Relaxed structures from a DFT study of WOCl4 adsorbed on bare anatase TiO2(101)

They can include metastable forms and reference structures, such as a clean host or a free molecule. Learned potentials proposed many of the starting structures, and made any amorphous part.

A slab (Cl4O97Ti48W), relaxed in r2SCAN+rVV10 with the first 36 atoms held:
150
Lattice="11.3252 0 0 0 10.2475 0 0 0 34" pbc="T T F"
O 3.773 1.525 5
O 7.548 1.525 5
O 11.323 1.525 5
O 1.885 6.649 5
O 5.661 6.649 5
O 9.436 6.649 5
O 1.886 3.627 5.66
O 5.661 3.627 5.66
O 9.436 3.627 5.66
O 3.773 8.751 5.66
O 7.548 8.751 5.66
O 11.323 8.751 5.66
Ti 3.774 3.12 5.878
Ti 7.549 3.12 5.878
Ti 11.324 3.12 5.878
Ti 1.886 8.243 5.878
Ti 5.661 8.243 5.878
Ti 9.436 8.243 5.878
Ti 3.773 0.345 6.408
Ti 7.548 0.345 6.408
Ti 11.323 0.345 6.408
O 3.773 5.083 6.402
O 7.548 5.083 6.402
O 11.323 5.083 6.402
Ti 1.885 5.469 6.408
Ti 5.66 5.469 6.408
Ti 9.435 5.469 6.408
O 1.886 10.207 6.402
O 5.661 10.207 6.402
O 9.436 10.207 6.402
O 3.773 2.171 7.378
O 7.549 2.171 7.378
O 11.324 2.171 7.378
O 1.886 7.295 7.378
O 5.661 7.295 7.378
O 9.436 7.295 7.378
O -0.001 10.169 8.449
O 3.773 10.168 8.448
O 7.548 10.169 8.448
O 1.885 5.038 8.454
O 5.661 5.035 8.459
O 9.436 5.034 8.465
Ti 3.772 1.674 9.318
Ti 7.549 1.685 9.305
Ti 11.323 1.674 9.318
Ti 1.885 6.792 9.322
Ti 5.657 6.784 9.32
Ti 9.44 6.771 9.318
O 1.886 2.075 9.372
O 5.662 2.074 9.372
O 9.434 2.074 9.374
O 3.774 7.191 9.369
O 7.549 7.189 9.368
O 11.322 7.189 9.371
O 1.885 8.689 9.935
O 5.662 8.688 9.931
O 9.435 8.69 9.929
O 3.774 3.566 9.957
O 7.548 3.563 9.958
O 11.322 3.565 9.959
Ti 9.437 3.943 10.042
Ti 1.885 3.955 10.002
Ti 5.659 3.951 10.017
Ti 3.775 9.072 9.985
Ti 7.553 9.058 9.973
Ti 11.319 9.072 9.986
O 3.777 0.613 10.838
O 7.551 0.617 10.839
O 11.316 0.615 10.84
O 1.887 5.738 10.845
O 5.663 5.735 10.85
O 9.434 5.735 10.854
O 3.779 8.661 11.948
O 7.549 8.66 11.944
O 11.317 8.663 11.947
O 1.882 3.54 11.972
O 5.666 3.53 11.988
O 9.431 3.527 12.005
Ti 7.55 0.248 12.742
Ti 3.771 0.207 12.797
Ti 11.323 0.208 12.799
Ti 1.884 5.324 12.821
Ti 5.651 5.307 12.823
Ti 9.447 5.286 12.821
O 1.885 0.599 12.851
O 5.663 0.598 12.865
O 9.432 0.596 12.879
O 3.774 5.705 12.859
O 7.55 5.704 12.867
O 11.322 5.705 12.859
O 3.771 2.081 13.44
O 1.886 7.205 13.422
O 5.663 7.201 13.435
O 9.434 7.203 13.434
Ti 7.554 7.573 13.44
O 7.546 2.071 13.491
O 11.324 2.077 13.46
Ti 1.885 2.484 13.502
Ti 5.653 2.476 13.549
Ti 3.774 7.606 13.477
Ti 11.317 7.604 13.473
Ti 9.443 2.458 13.619
O 0.008 9.362 14.325
O 3.765 9.362 14.326
O 7.547 9.367 14.307
O 1.885 4.251 14.362
O 5.657 4.252 14.371
O 9.443 4.257 14.383
O 1.895 2.019 15.441
O 0.003 7.122 15.418
O 3.774 7.12 15.426
O 5.599 2.022 15.485
O 9.473 2.029 15.527
O 7.551 7.153 15.455
Ti 7.571 9.11 16.178
O 1.889 9.36 16.342
O 5.659 9.362 16.311
O 9.437 9.358 16.316
Ti 1.884 3.844 16.413
Ti 5.633 3.822 16.419
Ti 9.465 3.799 16.41
O 3.778 4.232 16.424
O 11.319 4.234 16.429
O 7.548 4.283 16.378
Ti 0.005 8.977 16.357
Ti 3.778 8.968 16.363
O 7.544 0.616 16.941
Ti 1.889 1.062 16.939
Ti 7.556 6.128 16.887
Ti 3.776 6.204 16.947
Ti 11.321 6.21 16.937
Ti 5.64 1.045 17.032
O 0.019 0.563 17.131
O 3.759 0.553 17.144
O 1.888 5.694 17.149
O 9.42 5.73 17.145
Ti 9.455 1.033 17.196
O 5.675 5.709 17.167
O 1.887 2.669 17.81
O 5.684 2.687 17.84
O 0.01 7.816 17.779
O 3.779 7.811 17.79
O 9.426 2.717 17.875
O 7.507 7.922 17.892
Cl 9.235 10.176 19.338
Cl 5.839 10.023 19.374
W 7.34 8.177 19.782
Cl 9.154 6.844 20.149
O 6.14 7.032 20.054
Cl 7.493 9.043 21.892

A slab (Cl4O97Ti48W), relaxed in r2SCAN+rVV10 with the first 36 atoms held:
150
Lattice="11.3252 0 0 0 10.2475 0 0 0 34" pbc="T T F"
O 3.773 1.525 5
O 7.548 1.525 5
O 11.323 1.525 5
O 1.885 6.649 5
O 5.661 6.649 5
O 9.436 6.649 5
O 1.886 3.627 5.66
O 5.661 3.627 5.66
O 9.436 3.627 5.66
O 3.773 8.751 5.66
O 7.548 8.751 5.66
O 11.323 8.751 5.66
Ti 3.774 3.12 5.878
Ti 7.549 3.12 5.878
Ti 11.324 3.12 5.878
Ti 1.886 8.243 5.878
Ti 5.661 8.243 5.878
Ti 9.436 8.243 5.878
Ti 3.773 0.345 6.408
Ti 7.548 0.345 6.408
Ti 11.323 0.345 6.408
O 3.773 5.083 6.402
O 7.548 5.083 6.402
O 11.323 5.083 6.402
Ti 1.885 5.469 6.408
Ti 5.66 5.469 6.408
Ti 9.435 5.469 6.408
O 1.886 10.207 6.402
O 5.661 10.207 6.402
O 9.436 10.207 6.402
O 3.773 2.171 7.378
O 7.549 2.171 7.378
O 11.324 2.171 7.378
O 1.886 7.295 7.378
O 5.661 7.295 7.378
O 9.436 7.295 7.378
O 1.887 5.047 8.447
O 5.662 5.046 8.447
O 9.435 5.047 8.446
O 3.773 10.158 8.463
O 7.549 10.16 8.456
O 11.323 10.156 8.466
Ti 3.779 1.655 9.319
Ti 7.549 1.667 9.322
Ti 11.32 1.651 9.321
Ti 1.885 6.81 9.303
Ti 5.661 6.8 9.318
Ti 9.436 6.801 9.317
O 1.886 2.064 9.368
O 5.661 2.066 9.37
O 9.438 2.064 9.371
O 0 7.2 9.373
O 3.771 7.2 9.373
O 7.549 7.202 9.371
O 0 3.565 9.923
O 3.774 3.566 9.926
O 7.549 3.566 9.932
Ti 1.886 3.932 9.97
Ti 5.659 3.949 9.985
Ti 9.44 3.947 9.981
O 1.885 8.687 9.965
O 5.66 8.69 9.962
O 9.437 8.689 9.965
Ti 3.775 9.073 10.027
Ti 7.548 9.079 10.006
Ti 11.322 9.073 10.035
O 7.548 0.614 10.847
O 1.882 5.741 10.837
O 5.656 5.74 10.837
O 9.442 5.74 10.836
O 0.001 0.609 10.856
O 3.774 0.612 10.852
O 1.887 3.534 11.935
O 5.656 3.542 11.946
O 9.448 3.541 11.938
O 0.003 8.65 12.012
O 3.768 8.655 11.999
O 7.549 8.664 11.979
Ti 1.882 5.375 12.735
Ti 3.786 0.179 12.825
Ti 7.549 0.199 12.825
Ti 11.316 0.169 12.834
Ti 5.661 5.338 12.796
Ti 9.434 5.339 12.79
O 7.547 5.73 12.846
O 1.886 0.579 12.865
O 5.662 0.582 12.865
O 9.439 0.579 12.862
O 0.001 5.726 12.875
O 3.768 5.732 12.863
O 0.003 2.08 13.429
O 3.774 2.08 13.431
O 7.55 2.085 13.417
Ti 1.885 2.448 13.434
Ti 5.659 2.487 13.475
Ti 9.441 2.482 13.463
O 1.883 7.191 13.511
O 5.663 7.207 13.456
O 9.435 7.204 13.459
Ti 7.548 7.61 13.512
Ti 3.779 7.597 13.575
Ti 11.314 7.596 13.602
O 1.887 4.237 14.287
O 5.662 4.247 14.322
O 9.414 4.241 14.311
O 0.003 9.38 14.396
O 3.768 9.387 14.38
O 7.552 9.378 14.37
O 5.669 2.011 15.423
O 9.449 2 15.405
O 1.892 2.026 15.461
O 7.559 7.145 15.456
O 3.844 7.168 15.499
O 11.25 7.156 15.537
Ti 1.879 4 16.156
Ti 9.427 3.867 16.337
O 3.771 4.239 16.313
O 7.545 4.267 16.318
O 11.306 4.272 16.269
Ti 5.659 3.862 16.362
Ti 11.309 8.94 16.45
Ti 3.796 8.967 16.418
Ti 7.551 8.978 16.423
O 1.882 9.432 16.419
O 5.658 9.372 16.432
O 9.449 9.361 16.444
Ti 1.889 1.055 16.935
Ti 5.665 1.099 16.945
Ti 9.444 1.093 16.927
O 1.893 5.775 16.872
Ti 7.547 6.193 16.958
O 3.766 0.623 17.148
O 7.555 0.582 17.146
Ti 3.789 6.19 17.074
Ti 11.304 6.16 17.122
O 0.008 0.609 17.186
O 5.675 5.688 17.159
O 9.42 5.672 17.203
O 5.681 2.708 17.785
O 9.402 2.712 17.755
O 3.751 7.839 17.848
O 7.545 7.806 17.823
O 1.762 2.858 17.851
O 0.032 7.811 17.89
O 0.487 4.899 18.894
Cl 3.481 4.992 19.33
W 1.425 3.611 19.623
Cl 2.978 1.89 20.228
Cl 11.059 2.216 20.155
Cl 1.495 4.449 21.741

A slab (Cl4O97Ti48W), relaxed in r2SCAN+rVV10 with the first 36 atoms held:
150
Lattice="11.3252 0 0 0 10.2475 0 0 0 34" pbc="T T F"
O 3.773 1.525 5
O 7.548 1.525 5
O 11.323 1.525 5
O 1.885 6.649 5
O 5.661 6.649 5
O 9.436 6.649 5
O 1.886 3.627 5.66
O 5.661 3.627 5.66
O 9.436 3.627 5.66
O 3.773 8.751 5.66
O 7.548 8.751 5.66
O 11.323 8.751 5.66
Ti 3.774 3.12 5.878
Ti 7.549 3.12 5.878
Ti 11.324 3.12 5.878
Ti 1.886 8.243 5.878
Ti 5.661 8.243 5.878
Ti 9.436 8.243 5.878
Ti 3.773 0.345 6.408
Ti 7.548 0.345 6.408
Ti 11.323 0.345 6.408
O 3.773 5.083 6.402
O 7.548 5.083 6.402
O 11.323 5.083 6.402
Ti 1.885 5.469 6.408
Ti 5.66 5.469 6.408
Ti 9.435 5.469 6.408
O 1.886 10.207 6.402
O 5.661 10.207 6.402
O 9.436 10.207 6.402
O 3.773 2.171 7.378
O 7.549 2.171 7.378
O 11.324 2.171 7.378
O 1.886 7.295 7.378
O 5.661 7.295 7.378
O 9.436 7.295 7.378
O 0 10.167 8.45
O 7.545 10.167 8.449
O 1.886 5.04 8.461
O 5.661 5.039 8.462
O 9.436 5.041 8.45
O 3.772 10.161 8.458
Ti -0.001 1.675 9.318
Ti 3.775 1.672 9.297
Ti 7.549 1.676 9.317
Ti 1.881 6.784 9.319
Ti 5.664 6.783 9.32
Ti 9.436 6.796 9.319
O 1.891 2.071 9.376
O 5.658 2.072 9.375
O 9.436 2.077 9.367
O 3.772 7.193 9.369
O 7.546 7.194 9.371
O 11.324 7.195 9.37
O 0.002 3.567 9.949
O 3.775 3.563 9.949
O 1.887 8.689 9.944
O 5.657 8.688 9.943
O 9.435 8.69 9.945
O 7.546 3.567 9.951
Ti 1.889 3.947 10.022
Ti 5.659 3.949 10.023
Ti 9.437 3.953 9.995
Ti 3.772 9.048 10.005
Ti 0 9.076 9.992
Ti 7.545 9.075 9.991
O -0.001 0.618 10.837
O 3.778 0.608 10.84
O 7.551 0.619 10.837
O 9.435 5.74 10.839
O 1.896 5.744 10.854
O 5.646 5.741 10.854
O 1.897 3.543 11.98
O 5.654 3.54 11.988
O 9.437 3.547 11.96
O 3.768 8.645 11.999
O 0.015 8.67 11.956
O 7.525 8.67 11.951
Ti 3.779 0.233 12.727
Ti 0 0.217 12.803
Ti 7.551 0.219 12.798
Ti 1.875 5.322 12.816
Ti 5.664 5.319 12.821
Ti 9.434 5.335 12.808
O 1.896 0.604 12.854
O 5.658 0.605 12.859
O 9.438 0.598 12.855
O 0.001 5.725 12.857
O 3.77 5.73 12.899
O 7.54 5.722 12.854
O 7.551 2.091 13.434
O 11.323 2.091 13.429
O 9.432 7.223 13.395
O 3.778 2.079 13.48
Ti 1.889 2.472 13.542
Ti 9.438 2.494 13.494
O 1.887 7.202 13.504
O 5.653 7.203 13.491
Ti 7.547 7.615 13.481
Ti 11.322 7.619 13.489
Ti 5.663 2.478 13.553
Ti 3.772 7.568 13.566
O 9.432 4.258 14.341
O 0.018 9.387 14.335
O 3.787 9.41 14.332
O 7.548 9.383 14.329
O 1.887 4.255 14.353
O 5.651 4.258 14.363
O 9.435 2.02 15.439
O 7.588 7.147 15.411
O 11.237 7.161 15.419
O 1.824 2.031 15.466
O 5.733 2.036 15.49
O 3.776 7.247 15.646
Ti 3.779 9.095 16.154
O 9.444 9.392 16.339
Ti 9.426 3.835 16.405
Ti 1.812 3.854 16.364
Ti 5.715 3.856 16.391
O 7.556 4.245 16.367
O 11.294 4.233 16.369
O 3.771 4.312 16.398
Ti 0.007 8.997 16.38
Ti 7.553 9.005 16.359
O 1.9 9.374 16.365
O 5.675 9.402 16.365
O 3.779 0.681 16.939
Ti 9.444 1.068 16.946
Ti 7.566 6.225 16.925
Ti 11.288 6.223 16.923
Ti 1.892 1.091 17.048
O 1.824 5.743 17.015
Ti 5.678 1.097 17.067
O 5.699 5.736 17.116
Ti 3.759 6.005 17.145
O 7.571 0.571 17.185
O 11.316 0.572 17.165
O 9.425 5.678 17.182
O 1.871 2.744 17.809
O 5.669 2.748 17.836
O 9.43 2.683 17.812
O 0.001 7.822 17.788
O 7.587 7.836 17.767
O 3.89 8.175 18.094
O 5.255 0.141 19.126
Cl 3.595 5.523 19.367
Cl 2.186 10.205 19.417
W 4.323 9.031 19.609
Cl 6.009 7.687 20.261
Cl 3.63 9.008 21.798
